Relaxed point defects in Cd2Te8Zn2Cu3Al3Se2 (C2)

Each is one defect in a periodic cell, named by the atoms that it adds and removes. Nearby atoms may have rearranged, and its site needn't be the most stable one. Unless it was free, the lattice is the bulk crystal's, which may come from another functional.

One interstitial H atom (Al12Cd8Cu12HSe8Te32Zn8, charge +1), loosely relaxed in r2SCAN:
81
Lattice="-12.1489 0 -0.0242 -6.0927 0 12.0972 -3.0281 15.1322 -6.0607" pbc="T T T"
Te -10.649 13.318 -4.606
Te -4.568 13.325 -4.583
Al -12.152 8.858 -3.057
Al -6.01 8.897 -3.075
Al -15.175 11.897 -3.034
Al -9.086 11.91 -3.043
Cd -12.139 15.095 -3.026
Cd -6.067 15.105 -3.02
Se -7.445 7.568 -1.604
Te -10.572 4.89 -1.535
Te -4.493 4.872 -1.522
Se -13.635 7.635 -1.526
Te -10.63 10.373 -1.501
Te -4.529 10.36 -1.473
Te -13.632 13.314 -1.454
Te -7.568 13.325 -1.447
Cu -8.74 9.152 -0.36
Al -12.247 6.269 -0.091
Cd -12.146 0.033 -0.004
Cd -6.078 0.041 0.01
Zn -9.113 3.309 0.006
Zn -3.046 3.29 0.008
Al -6.039 6.338 0.001
Cu -15.203 8.884 -0.002
Cu -12.144 11.803 0.02
Cu -6.08 11.795 0.001
H -10.126 8.584 0.791
Te -16.744 13.324 1.435
Te -10.612 1.799 1.531
Te -13.729 4.866 1.533
Te -7.634 4.898 1.513
Se -4.606 7.619 1.51
Te -13.709 10.368 1.472
Te -7.594 10.361 1.527
Te -10.657 13.335 1.452
Te -4.552 1.805 1.551
Se -10.838 7.481 1.672
Zn -12.144 3.331 3.021
Zn -6.084 3.36 3.031
Cu -15.213 6.356 3.012
Al -6.044 8.859 3.048
Al -15.206 11.915 3.022
Al -9.14 11.912 3.036
Cd -18.235 15.102 3.014
Cd -12.156 15.115 3.028
Cu -9.029 6.33 3.112
Al -12.276 8.965 3.146
Te -13.681 1.8 4.512
Te -7.614 1.811 4.517
Te -10.598 4.879 4.526
Te -4.519 4.875 4.538
Se -13.66 7.597 4.579
Se -7.516 7.634 4.571
Te -16.685 10.359 4.564
Te -10.611 10.365 4.599
Te -19.726 13.312 4.582
Te -13.651 13.33 4.592
Zn -15.193 3.305 6.035
Cu -18.229 11.794 6.037
Cd -12.153 0.032 6.053
Cd -6.082 0.052 6.057
Zn -9.115 3.309 6.056
Al -12.157 6.336 6.06
Al -6.077 6.33 6.065
Cu -15.207 8.881 6.062
Cu -9.106 8.878 6.061
Cu -12.16 11.816 6.058
Se -16.777 7.618 7.537
Se -10.672 7.613 7.524
Te -19.769 10.359 7.517
Te -13.695 10.358 7.52
Te -16.7 1.808 7.575
Te -10.629 1.807 7.583
Te -13.718 4.866 7.569
Te -7.647 4.88 7.585
Cu -15.221 6.35 9.022
Zn -12.159 3.344 9.081
Zn -6.087 3.35 9.082
Cu -9.134 6.358 9.065
Te -13.701 1.807 10.569
Te -7.609 1.806 10.583

One interstitial H atom (Al12Cd8Cu12HSe8Te32Zn8, charge -1), loosely relaxed in r2SCAN:
81
Lattice="-12.1489 0 -0.0242 -6.0927 0 12.0972 -3.0281 15.1322 -6.0607" pbc="T T T"
Te -4.556 13.315 -4.609
Te -10.667 13.358 -4.599
Al -6.22 8.618 -3.395
Al -12.114 8.877 -3.068
Cd -6.067 15.083 -3.051
Al -15.231 11.812 -3.032
Al -9.108 11.928 -3.038
Cd -12.188 15.113 -3.029
Te -4.666 10.238 -1.636
Te -10.611 4.863 -1.518
Te -4.502 4.883 -1.538
Se -13.568 7.648 -1.515
Se -7.554 7.578 -1.545
Te -10.591 10.359 -1.506
Te -13.673 13.29 -1.486
Te -7.576 13.348 -1.45
Cu -15.26 8.922 -0.101
Cu -6.059 11.741 -0.086
Cd -6.064 0.028 0.009
Cd -12.149 0.061 0.008
Zn -9.119 3.315 0.004
Zn -3.045 3.332 0.01
Al -12.147 6.357 -0.004
Al -6.095 6.352 -0.032
Cu -9.108 8.851 -0.036
Cu -12.163 11.777 -0.032
Te -13.714 10.33 1.43
Te -7.621 10.347 1.44
Te -16.75 13.29 1.381
Te -10.67 13.304 1.427
Te -4.549 1.811 1.541
Te -13.719 4.899 1.514
Te -7.657 4.898 1.529
Se -10.695 7.621 1.498
Se -4.623 7.616 1.475
Te -10.645 1.845 1.554
Zn -6.095 3.365 3.028
Cu -15.191 6.389 3.007
Al -12.181 8.866 3.016
Al -6.078 8.872 2.987
Al -15.199 11.883 2.967
Al -9.122 11.869 2.997
Cd -18.213 15.073 2.977
Cd -12.149 15.11 2.981
Zn -12.13 3.444 3.081
Cu -9.18 6.317 3.066
Te -13.674 1.784 4.466
Te -7.661 1.838 4.517
Te -4.499 4.873 4.521
Se -7.502 7.592 4.513
Se -13.651 7.663 4.542
Te -16.736 10.391 4.51
Te -13.664 13.34 4.533
Te -10.73 5.018 4.642
Te -10.607 10.339 4.554
Te -19.757 13.338 4.55
Cd -12.16 0.029 6.035
Cd -6.128 0.049 6.036
Zn -15.192 3.259 6.003
Zn -9.192 3.407 6.002
Cu -9.01 8.89 5.985
Cu -15.226 8.964 6
Cu -12.137 11.844 5.983
Cu -18.236 11.851 6.009
Al -6.051 6.347 6.051
Al -12.312 6.613 6.384
Se -16.737 7.619 7.521
H -13.123 7.629 7.538
Se -10.399 7.603 7.545
Te -19.731 10.383 7.495
Te -13.741 10.487 7.452
Te -10.62 1.807 7.555
Te -4.559 1.769 7.578
Te -13.759 4.747 7.599
Te -7.603 4.851 7.562
Zn -12.159 3.305 9.089
Zn -6.076 3.326 9.08
Cu -15.204 6.282 9.068
Cu -8.996 6.333 9.127
Te -13.711 1.772 10.581
Te -7.636 1.802 10.573

One interstitial H atom (Al12Cd8Cu12HSe8Te32Zn8, atomic moments summing to 0.6 μB), loosely relaxed in r2SCAN:
81
Lattice="-12.1489 0 -0.0242 -6.0927 0 12.0972 -3.0281 15.1322 -6.0607" pbc="T T T"
Te -10.663 13.345 -4.628
Te -4.57 13.333 -4.586
Al -5.965 8.906 -3.11
Al -9.106 11.929 -3.058
Al -12.15 8.883 -3.014
Al -15.166 11.909 -3.04
Cd -12.142 15.109 -3.025
Cd -6.072 15.109 -3.023
Se -7.38 7.568 -1.675
Te -10.6 4.94 -1.488
Te -4.492 4.87 -1.517
Se -13.621 7.632 -1.494
Te -10.594 10.404 -1.51
Te -4.515 10.378 -1.479
Te -13.623 13.318 -1.451
Te -7.578 13.344 -1.456
Cu -8.689 9.095 -0.421
Cd -12.139 0.043 0.001
Cd -6.087 0.051 -0.011
Zn -9.129 3.343 0.009
Zn -3.067 3.28 0.022
Al -6.043 6.358 -0.009
Cu -15.187 8.894 -0.006
Cu -12.136 11.79 0.025
Cu -6.065 11.827 -0.017
Al -12.225 6.338 0.051
H -9.619 8.137 0.347
Te -16.73 13.342 1.441
Te -10.655 13.339 1.449
Te -10.622 1.818 1.543
Te -13.782 4.847 1.542
Te -7.653 4.934 1.518
Se -4.609 7.631 1.508
Te -13.703 10.363 1.493
Te -7.579 10.387 1.488
Te -4.579 1.799 1.561
Se -10.921 7.474 1.761
Zn -12.176 3.353 3.028
Zn -6.109 3.381 3.026
Cu -15.221 6.364 3.036
Al -6.064 8.883 3.029
Al -15.204 11.902 3.02
Al -9.148 11.874 3.015
Cd -18.241 15.097 3.019
Cd -12.141 15.103 3.043
Cu -9.102 6.323 3.118
Al -12.299 8.861 3.141
Te -13.693 1.793 4.522
Te -7.624 1.821 4.529
Te -4.539 4.877 4.549
Se -7.526 7.627 4.55
Te -10.613 4.847 4.564
Te -10.642 10.348 4.572
Te -16.698 10.363 4.57
Te -19.753 13.309 4.57
Te -13.656 13.33 4.594
Se -13.727 7.603 4.652
Zn -15.206 3.306 6.041
Cu -9.097 8.889 6.018
Cu -18.25 11.805 6.031
Cu -12.152 11.811 6.046
Cd -12.14 0.038 6.056
Cd -6.08 0.064 6.065
Zn -9.131 3.3 6.093
Al -12.177 6.334 6.064
Al -6.094 6.348 6.07
Cu -15.245 8.893 6.115
Se -10.644 7.613 7.49
Te -19.772 10.356 7.519
Te -13.69 10.377 7.522
Te -16.708 1.819 7.598
Te -10.632 1.795 7.619
Te -13.735 4.864 7.583
Te -7.652 4.887 7.598
Se -16.802 7.623 7.562
Cu -15.229 6.356 9.04
Zn -12.171 3.355 9.09
Zn -6.078 3.388 9.117
Cu -9.125 6.373 9.087
Te -13.722 1.821 10.573
Te -7.61 1.812 10.591
